Relaxed crystal structures

KGaGeS4 (P21), relaxed in r2SCAN:
{"group": "P2_1", "cell": {"a": 6.916, "b": 16.126, "c": 7.212, "beta": 110.09}, "sites": [["K", "2a", 0.0109, 0, 0.1711], ["K", "2a", 0.4665, 0.7903, 0.8209], ["Ga", "2a", 0.1034, 0.671, 0.2959], ["Ga", "2a", 0.3464, 0.4819, 0.4842], ["Ge", "2a", 0.1676, 0.3178, 0.5301], ["Ge", "2a", 0.4004, 0.1213, 0.7227], ["S", "2a", 0.1131, 0.3947, 0.2611], ["S", "2a", 0.1102, 0.8078, 0.3852], ["S", "2a", 0.229, 0.598, 0.5747], ["S", "2a", 0.2192, 0.1381, 0.9192], ["S", "2a", 0.278, 0.1979, 0.446], ["S", "2a", 0.2846, 0.6571, 0.086], ["S", "2a", 0.3723, 0.9924, 0.6107], ["S", "2a", 0.408, 0.3923, 0.7515]]}

Li2GaBS4 (I-4), relaxed in r2SCAN:
{"group": "I-4", "cell": {"a": 5.476, "c": 9.303}, "sites": [["Li", "2a", 0, 0, 0], ["Li", "2c", 0, 0.5, 0.25], ["Ga", "2b", 0, 0, 0.5], ["B", "2d", 0, 0.5, 0.75], ["S", "8g", 0.2021, 0.2832, 0.6357]]}
